Relaxed structures: amorphous Ge27As10Se39Te24

A learned potential made each cell by melting and quenching, and DFT then relaxed it at 0 K.

A cell of the glass, with its volume free (10 As, 27 Ge, 39 Se and 24 Te atoms), relaxed in r2SCAN+rVV10:
100
Lattice="14.6408 0 0 0 14.6408 0 0 0 14.6408" pbc="T T T"
Te 14.39 11.019 0.507
Ge 7.004 2.917 0.577
Se 4.683 2.57 0.807
Ge 11.56 13.06 0.856
As 13.572 6.661 0.972
Se 1.157 7.506 0.981
Se 9.347 13.936 0.984
Ge 2.679 5.617 1.11
Se 13.156 0.214 1.423
Se 10.981 3.116 1.726
As 2.267 14.389 1.832
Se 4.657 6.345 2.048
Te 9.53 7.067 2.033
Te 2.873 10.475 2.048
Ge 0.186 13.134 2.03
Se 7.87 10.544 2.13
Te 1.591 3.623 2.424
Se 11.506 11.582 2.724
Se 7.532 3.228 2.834
Ge 9.253 12.363 2.767
Ge 5.074 3.82 2.97
Ge 10.802 5.078 3.044
As 3.678 12.724 3.069
Ge 11.392 1.142 3.266
Te 13.435 5.55 3.499
Se 4.216 1.131 4.115
As 1.869 0.573 4.172
Se 14.598 12.32 4.267
Te 13.512 8.213 4.361
Ge 7.911 9.757 4.368
Te 7.583 7.214 4.499
Se 8.486 13.593 4.657
Se 13.04 2.2 4.895
Te 1.866 4.51 5.017
As 2.154 12.886 5.06
Se 9.964 4.859 5.294
Ge 4.371 5.51 5.305
Se 6.096 11.012 5.292
Te 3.179 8.197 5.375
Se 10.046 10.138 5.427
Ge 11.287 3.104 6.156
Ge 9.63 12.295 6.295
Ge 4.374 1.331 6.45
Se 6.213 2.825 6.687
Ge 5.212 9.311 6.672
Se 11.834 13.193 6.672
Ge 13.576 7.829 6.942
Se 9.632 1.617 7.024
Se 6.937 7.773 7.063
Se 5.089 13.883 7.274
Se 2.312 1.974 7.478
Se 11.364 7.381 7.662
Ge 1.91 8.041 7.691
Se 0.442 6.166 7.783
Se 0.133 9.717 7.776
Se 3.914 5.499 7.857
Se 12.314 4.042 8.141
Ge 11.213 0.283 8.162
Se 8.178 12.066 8.177
Se 4.343 10.584 8.524
Ge 5.733 4.227 8.558
Te 8.14 5.209 8.832
Te 13.328 1.861 8.922
As 5.316 0.598 9.322
Se 1.777 13.234 9.349
Se 11.894 10.885 9.39
Ge 2.811 0.697 9.47
Ge 3.395 8.642 9.564
Ge 11.269 8.621 9.702
Ge 9.853 11.995 9.862
As 8.983 3.106 10.131
Se 8.959 8.416 10.121
Se 10.529 14.224 10.327
Te 1.102 4.098 10.468
Se 5.198 7.441 10.494
Te 4.954 3.386 10.909
Ge 3.232 12.015 10.896
Te 5.791 13.355 10.999
Se 1.566 1.705 11.312
Te 10.837 4.331 11.574
Te 12.861 7.811 11.565
Te 1.805 9.284 11.561
Te 12.306 2.119 11.718
As 5.633 9.478 11.817
Ge 7.339 3.25 11.95
Se 8.976 11.645 12.054
Ge 9.11 9.268 12.327
As 0.949 5.656 12.606
Te 2.219 13.112 13.177
As 3.727 9.064 13.348
Ge 4.891 14.554 13.344
Te 7.761 1.088 13.384
Te 12.518 12.049 13.36
Se 2.948 4.756 13.543
Se 7.134 8.645 13.488
Te 10.954 7.939 13.637
Te 7.657 5.021 13.812
Te 13.693 4.497 14.145
Ge 3.726 11.352 14.369
Se 5.772 12.528 14.557

A cell of the glass, with its volume free (10 As, 27 Ge, 39 Se and 24 Te atoms), relaxed in r2SCAN+rVV10:
100
Lattice="14.6959 0 0 0 14.6959 0 0 0 14.6959" pbc="T T T"
Te 13.783 11.906 0.039
Ge 11.525 13.218 0.165
As 1.028 2.031 0.333
Ge 6.696 12.827 0.37
Ge 1.878 5.932 0.595
Te 14.448 7.481 0.698
Se 5.287 10.685 0.686
Ge 12.414 1.821 0.974
Te 8.189 1.041 1.089
Se 3.914 7.055 1.174
Te 5.337 0.327 1.287
Te 7.216 4.658 1.593
Te 2.644 13.765 1.567
Ge 1.626 3.847 1.885
Se 10.682 9.482 1.939
Te 14.443 0.511 2.034
Ge 12.961 4.886 2.009
Ge 10.293 7.121 1.977
Se 10.946 3.164 2.265
Ge 4.877 5.335 2.503
Se 11.304 13.37 2.521
Se 7.625 12.046 2.592
Se 3.766 3.279 2.726
Ge 8.973 13.949 2.768
As 7.997 6.775 2.865
Ge 13.985 7.977 3.264
Se 0.112 4.164 3.644
Se 13.993 10.291 3.812
Se 3.231 10.535 3.834
Ge 3.12 12.929 3.951
Te 11.823 6.68 4.078
Te 1.245 7.141 4.716
Se 8.598 5.467 4.837
Te 4.692 6.559 4.872
Ge 1.321 9.752 5.019
Se 5.119 13.7 5.082
Se 9.009 14.447 5.141
As 1.791 1.252 5.211
As 9.671 2.045 5.234
Te 6.711 8.941 5.188
Se 12.073 2.424 5.285
Te 6.083 2.559 5.413
Se 1.412 13.591 5.493
Ge 4.153 0.905 6.183
Te 12.883 13.278 6.206
Se 7.994 11.024 6.27
Ge 7.894 7.015 6.506
Ge 5.215 4.676 6.644
Ge 13.15 1.048 6.873
Se 1.239 10.853 7.157
Se 0.673 1.858 7.287
Te 8.56 2.25 7.707
Se 13.372 7.881 7.697
Se 9.759 7.664 7.804
Se 4.997 9.679 7.803
Se 11.492 10.694 7.938
Se 3.298 4.148 7.958
As 10.963 13.028 7.978
Se 6.618 5.879 8.135
Ge 9.28 9.967 8.071
As 6.363 11.594 8.176
Se 12.049 4.571 8.28
Se 4.313 0.374 8.518
Ge 0.43 9.174 8.605
Ge 14.165 5.838 8.735
As 12.334 1.031 9.304
Se 2.23 7.836 9.378
Ge 4.296 2.544 9.5
Ge 9.986 1.773 9.847
Se 8.007 10.854 9.839
Ge 3.754 9.634 9.861
Se 12.337 13.472 9.962
As 2.96 11.967 10.207
As 6.478 3.288 10.435
Se 14.043 10.279 10.42
Ge 12.289 4.122 10.577
Te 14.059 2.201 10.808
Te 8.606 14.571 11.006
Se 2.841 2.242 11.375
Te 8.806 7.542 11.406
Se 10.217 3.501 11.518
Te 13.392 6.242 11.579
Te 5.26 8.699 11.708
Ge 1.094 11.325 11.66
Se 5.423 4.951 11.755
Se 4.458 12.584 11.949
Te 7.01 1.603 12.408
Ge 11.104 7.144 12.582
Te 0.113 13.493 12.745
Se 2.038 5.464 12.935
As 3.745 3.734 13.044
Se 12.007 9.273 13.069
Ge 4.315 10.568 13.29
Te 1.84 9.831 13.636
Se 11.438 0.651 13.821
Se 9.678 12.161 13.79
Te 8.038 8.453 13.891
Se 13.779 3.437 14.427
Ge 10.133 9.929 14.359
Te 10.698 5.489 14.606

A cell of the glass, with its volume free (10 As, 27 Ge, 39 Se and 24 Te atoms), relaxed in r2SCAN+rVV10:
100
Lattice="14.7186 0 0 0 14.7186 0 0 0 14.7186" pbc="T T T"
Se 2.093 4.045 0.346
Ge 10.845 3.748 0.61
Ge 8.48 0.793 0.713
Te 2.026 10.372 0.754
Se 8.085 11.196 0.94
Ge 12.15 0.044 1.103
Se 8.597 3.169 1.055
Se 5.526 5.466 1.22
Se 12.66 2.415 1.486
Te 14.505 6.244 1.463
Ge 4.038 7.305 1.627
Se 11.074 5.804 1.745
Te 14.42 11.537 1.947
Se 4.847 13.066 2.027
Ge 2.528 3.392 2.607
Ge 3.675 11.033 2.66
Ge 7.051 12.467 2.697
Ge 1.874 6.909 2.762
Se 4.499 2.102 2.863
Te 5.336 9.041 3.077
Te 12.163 13.357 3.231
Te 8.303 14.696 3.178
As 13.803 9.314 3.305
Te 1.066 1.246 3.413
Ge 10.206 5.389 3.924
Se 8.215 6.674 4.148
Te 10.415 10.341 4.08
Se 2.347 5.072 4.24
Se 9.939 3.099 4.368
Te 1.277 8.683 4.582
Ge 3.384 1.155 4.807
Te 2.587 11.91 4.869
As 13.67 1.228 5.12
Te 6.939 11.246 5.063
Ge 9.765 8.083 5.294
As 4.455 13.705 5.332
Se 11.667 6.592 5.367
Te 12.785 10.468 5.428
Te 8.991 12.807 5.998
Se 13.494 3.541 6.077
Ge 11.214 2.966 6.382
Se 3.823 2.82 6.469
Se 11.188 0.559 6.608
Te 0.363 14.51 6.747
Se 3.25 7.391 7.167
Se 8.737 8.334 7.415
Te 7.461 14.66 7.505
Te 3.828 13.672 7.916
As 10.245 10.069 8.138
Te 1.807 5.563 8.161
Ge 9.631 1.011 8.425
Ge 3.735 1.505 8.449
Te 9.937 3.601 8.549
Te 1.832 10.735 8.504
Se 13.235 7.982 8.606
Se 12.389 12.46 8.608
Se 5.993 9.513 8.824
Ge 13.383 0.071 8.895
Se 6.062 5.409 8.859
Ge 4.799 7.426 8.986
Se 8.83 11.339 9.603
Se 1.92 2.511 9.667
Ge 0.331 9.011 9.74
Se 5.671 1.733 9.851
Ge 11.367 8.717 9.893
Ge 10.71 12.685 10.236
Ge 1.453 6.957 10.352
Se 0.278 13.673 10.546
Se 10.209 0.262 10.623
Se 10.127 6.818 10.645
Ge 5.564 3.945 10.734
Ge 5.35 10.665 10.847
Te 2.873 11.566 10.887
Se 6.025 12.98 10.935
Se 3.68 7.564 11.049
Ge 1.07 0.988 11.269
Se 14.544 10.206 11.737
Ge 12.21 9.898 11.885
Se 7.541 4 12.048
As 3.626 4.444 12.233
Te 0.086 5.906 12.229
Se 14.155 2.36 12.322
As 7.124 6.385 12.273
Se 6.661 9.6 12.547
Se 11.256 11.973 12.466
As 7.591 12.884 12.766
Ge 10.5 6.594 12.989
Se 11.403 4.371 13.097
Te 2.63 0.48 13.384
Ge 5.04 6.005 13.614
Te 6.601 0.427 13.685
Ge 0.115 7.957 14.025
As 3.94 2.76 14.063
Se 3.649 7.92 14.099
Te 11.986 8.478 14.102
As 6.195 11.385 14.15
Se 10.379 0.052 14.233
Se 8.463 6.754 14.221
As 0.245 1.473 14.428
Se 13.97 13.999 14.436

A cell of the glass, with its volume free (10 As, 27 Ge, 39 Se and 24 Te atoms), relaxed in r2SCAN+rVV10:
100
Lattice="14.5969 0 0 0 14.5969 0 0 0 14.5969" pbc="T T T"
Ge 4.412 14.037 0.108
Se 8.804 6.946 0.187
Te 11.046 13.156 0.388
As 7.153 8.701 0.503
Ge 2.23 0.598 0.687
Se 13.57 2.467 0.79
Se 2.762 2.917 0.995
Se 9.762 2.326 1.114
Te 4.73 7.775 1.085
Ge 12.908 4.793 1.163
Ge 5.112 2.603 1.356
Se 6.49 4.516 1.433
Ge 7.523 12.45 1.592
Te 0.696 5.824 1.683
Se 5.138 12.355 1.66
Te 13.293 10.874 2.11
Ge 10.302 0.295 2.228
Te 8.295 10.113 2.376
Ge 8.28 3.42 2.625
Se 1.088 14.485 2.687
Ge 13.96 1.567 2.961
Se 9.402 5.416 3.306
Se 12.047 7.356 3.33
Se 8.371 13.956 3.291
As 11.76 4.958 3.362
Ge 14.414 7.288 3.625
Te 0.693 9.745 3.618
Te 5.133 1.536 3.725
Ge 4.941 7.516 3.653
Te 3.376 5.545 3.892
As 12.12 0.217 3.996
As 7.536 2.124 4.564
Se 0.132 3.134 4.631
Se 4.175 9.545 4.682
Se 7.084 7.422 4.846
Ge 5.674 3.904 5.128
Se 11.139 1.887 5.416
Se 4.14 13.016 5.678
Se 0.59 6.489 5.779
Ge 2.486 0.35 5.881
Se 7.449 11.288 5.946
Ge 6.1 9.241 5.996
Ge 12.906 3.39 6.171
Te 0.533 12.743 6.381
Se 11.468 5.298 6.473
Te 12.376 9.353 6.662
Te 10.794 12.412 6.871
Se 4.569 2.53 6.961
Ge 13.182 6.9 6.991
Ge 5.964 12.896 7.079
Te 9.847 8.519 7.364
Se 7.633 14.576 7.417
Ge 14.162 0.493 7.617
Se 2.572 10.019 7.704
Ge 6.434 1.886 8.226
Te 8.099 3.907 8.221
Ge 8.87 10.928 8.162
Se 1.934 0.861 8.309
Ge 1.72 3.47 8.269
Se 6.055 8.493 8.254
Se 13.783 3.251 8.365
As 2.178 12.344 8.358
Te 10.468 1.7 8.828
Ge 11.125 13.764 8.996
Ge 4.471 10.064 9.098
Se 6.148 5.226 9.25
Se 13.783 6.6 9.288
Se 5.587 12.172 9.319
Se 3.134 6.465 9.376
As 14.43 8.945 9.526
Te 13.601 13.993 10.092
As 0.573 11.843 10.276
Se 5.706 1.539 10.472
Se 1.614 3.14 10.732
Te 9.452 7.16 10.66
Ge 1.924 8.111 10.66
Se 9.618 13.269 10.772
As 9.362 1.082 11.141
Ge 6.026 3.797 11.15
Ge 2.6 5.163 11.299
Se 12.832 8.849 11.34
Se 3.578 9.789 11.281
Te 12.39 3.936 11.709
Te 9.267 9.652 11.838
Se 5.936 7.523 12.272
Te 4.237 13.236 12.255
Ge 1.695 12.655 12.417
Se 7.992 3.937 12.491
Te 11.522 1.519 12.638
Ge 8.014 6.318 12.618
Se 1.42 6.784 12.596
Se 4.455 4.611 12.697
Te 12.823 10.994 12.74
As 6.807 9.692 12.76
Te 0.537 0.215 13.324
Te 11.57 5.665 13.675
Te 8.557 12.919 13.832
Se 1.902 10.975 14.127
Se 6.097 1.097 14.417
As 14.371 9.871 14.511

A cell of the glass, with its volume free (10 As, 27 Ge, 39 Se and 24 Te atoms), relaxed in r2SCAN+rVV10:
100
Lattice="14.6703 0 0 0 14.6703 0 0 0 14.6703" pbc="T T T"
Te 9.542 10.255 0.176
Te 12.459 12.862 0.289
Se 11.659 4.774 0.528
Ge 6.507 14.451 0.643
As 2.737 0.079 0.731
Te 2.767 4.193 0.704
Se 4.491 13.166 0.69
Te 10.753 0.393 0.793
Se 1.113 10.446 1.092
Se 6.172 2.059 1.242
Ge 8.77 8.18 1.494
Te 9.635 3.599 1.6
Ge 3.85 2.059 1.798
Te 14.23 6.562 1.851
Te 7.924 12.8 2.099
Se 6.501 8.349 2.212
As 12.16 11.173 2.277
Ge 1.129 8.565 2.554
Se 3.349 7.796 2.793
As 1.347 4.17 2.921
Ge 14.519 11.325 2.939
Se 10.515 7.459 3.034
Te 13.309 1.939 3.281
Se 0.783 13.4 3.677
Ge 10.87 2.766 3.765
As 3.069 2.543 4.079
Ge 2.697 5.888 4.06
Te 11.408 12.681 4.249
Ge 6.289 12.877 4.161
Se 4.809 0.056 4.299
Ge 6.36 9.41 4.309
Se 4.73 11.094 4.331
Se 9.498 0.961 4.487
Se 0.268 9.589 4.535
Ge 13.426 14.307 4.523
Te 4.789 4.454 4.567
Se 8.521 10.291 4.878
Ge 9.453 8.118 5.012
As 7.816 2.521 5.222
Se 7.804 6.408 5.352
Se 10.831 4.373 5.566
Te 13.839 5.748 5.589
Ge 6.335 0.707 6.038
Se 1.506 6.613 6.033
Se 7.436 13.256 6.234
Te 5.869 7.775 6.255
As 13.781 3.204 6.466
Se 11.146 8.228 6.691
Se 13.594 14.658 6.854
Ge 9.258 3.243 7.135
Te 1.67 2.928 7.198
Ge 13.527 12.256 7.404
Ge 3.05 0.313 7.667
Se 5.17 1.564 7.877
Se 10.9 12.199 7.879
Ge 10.441 9.831 8.258
As 10.71 1.602 8.367
Te 8.399 5.145 8.658
Se 3.822 5.567 8.67
Te 12.486 3.573 8.796
Se 8.215 9.96 9.054
Ge 1.811 4.494 9.337
Se 4.551 11.813 9.293
Te 1.964 11.712 9.365
Te 14.432 6.14 9.617
Te 1.266 8.584 9.622
Se 7.412 13.766 9.612
Se 13.802 12.994 9.867
Se 12.053 9.439 9.952
Se 2.695 0.758 10.092
Ge 11.817 11.805 10.13
Ge 3.386 7.183 10.331
Se 9.809 1.863 10.527
Se 14.03 2.102 10.549
Se 5.527 8.15 10.523
Ge 8.279 11.807 10.642
Ge 9.178 4.184 10.978
Te 5.93 2.879 11.223
Ge 5.009 10.356 11.167
Ge 6.438 0.298 11.491
Se 10.967 5.738 11.468
Ge 4.076 14.118 11.58
As 2.102 3.907 11.731
Se 10.295 12.382 11.828
Ge 2.397 12.32 11.916
As 14.31 4.263 12.214
Ge 0.766 0.762 12.372
Se 3.14 5.982 12.377
Se 6.866 11.103 12.413
As 7.702 3.727 12.827
Se 3.268 10.274 12.766
Se 3.158 1.126 13.243
Te 11.94 1.412 13.209
Se 0.581 13.067 13.2
Se 7.882 14.536 13.358
Ge 10.559 6.374 13.714
Te 14.409 6.78 13.767
Te 11.771 8.678 14.026
Te 14.385 2.429 14.322
Te 8.055 6.381 14.325

A cell of the glass, with its volume free (10 As, 27 Ge, 39 Se and 24 Te atoms), relaxed in r2SCAN+rVV10:
100
Lattice="14.4258 0 0 0 14.4258 0 0 0 14.4258" pbc="T T T"
Se 10.275 6.32 0
Se 6.663 8.475 0.241
Se 0.292 10.673 0.165
Ge 6.345 11.023 0.419
Se 3.437 1.305 0.778
Se 11.508 10.2 0.799
Se 7.263 0.575 0.93
Ge 2.471 9.952 0.879
Ge 1.472 5.931 0.967
Te 3.506 7.531 1.007
Ge 3.957 3.832 1.057
Se 13.824 7.048 1.352
Ge 7.678 4.159 1.563
Se 10.64 14.068 1.683
As 9.825 8.935 2.059
As 13.459 10.186 2.173
As 5.383 0.908 2.398
Se 14.3 1.188 2.397
Te 1.596 13.064 2.634
Ge 8.894 0.926 2.691
Ge 13.627 3.594 2.68
Se 1.665 4.285 2.687
Te 8.695 11.238 2.738
Se 6.181 10.796 2.904
Se 5.7 3.222 3.012
Se 9.489 3.18 3.006
Te 7.391 6.416 3.067
Ge 12.472 14.333 3.22
Te 2.392 10.493 3.407
Se 11.284 6.027 3.715
As 13.586 12.202 3.791
As 11.258 8.404 4.081
As 3.398 6.938 4.566
Te 7.771 14.203 4.799
Se 1.09 7.556 4.915
Se 2.969 1.897 4.975
As 9.119 5.918 5.004
Ge 2.443 14.019 4.964
Te 11.057 11.411 5.244
Te 11.595 1.117 5.314
Se 9.347 8.263 5.572
Te 13.659 3.848 5.795
Te 4.86 8.916 5.83
Se 4.301 12.848 5.884
Ge 1.022 1.958 6.389
Se 0.532 14.037 6.381
Te 3.482 5.095 6.478
Ge 0.984 5.751 6.502
As 3.033 10.923 6.505
Ge 9.979 13.727 6.489
Te 8.255 2.305 6.624
Te 6.673 6.284 6.782
Te 13.155 10.571 6.996
Ge 4.357 8.437 8.385
Se 4.794 2.29 8.481
As 11.306 2.793 8.545
Ge 6.911 1.27 8.621
Te 9.149 4.273 8.585
Se 0.522 6.771 8.635
Te 10.868 7.343 8.65
Te 1.403 2.728 8.79
Se 3.743 10.769 8.841
Te 6.896 8.102 8.887
Se 9.674 11.226 8.882
Te 12.734 13.956 8.895
Ge 11.642 9.857 8.991
Se 6.811 13.331 8.969
As 3.117 0.862 9.49
Ge 2.691 6.999 9.634
Ge 1.194 10.286 9.706
Se 10.653 0.737 9.907
Se 12.758 4.045 9.982
Se 3.862 5.049 10.212
Se 7.835 1.922 10.767
Ge 11.512 5.954 10.777
Se 12.821 10.261 11.032
Se 1.399 12.4 10.97
Ge 13.479 12.607 11.028
Ge 8.896 10.94 11.112
Se 6.613 10.191 11.219
Ge 7.247 14.076 11.208
Te 7.492 6.073 11.372
Te 2.348 8.617 11.583
Ge 12.428 1.497 11.698
Se 2.352 1.738 11.675
Se 13.268 7.028 11.979
Se 9.042 12.996 12.315
Ge 9.773 5.115 12.41
Se 9.906 9.218 12.377
Se 5.189 13.796 12.382
Ge 4.091 5.599 12.587
Ge 7.635 8.44 12.577
Ge 4.322 1.513 12.928
Se 5.559 3.504 13.167
Te 12.634 13.637 13.213
Te 10.543 2.68 13.436
Se 1.758 4.604 13.429
Te 13.251 3.502 14.025
Ge 12.599 6.078 14.015
Se 3.905 11.332 14.141
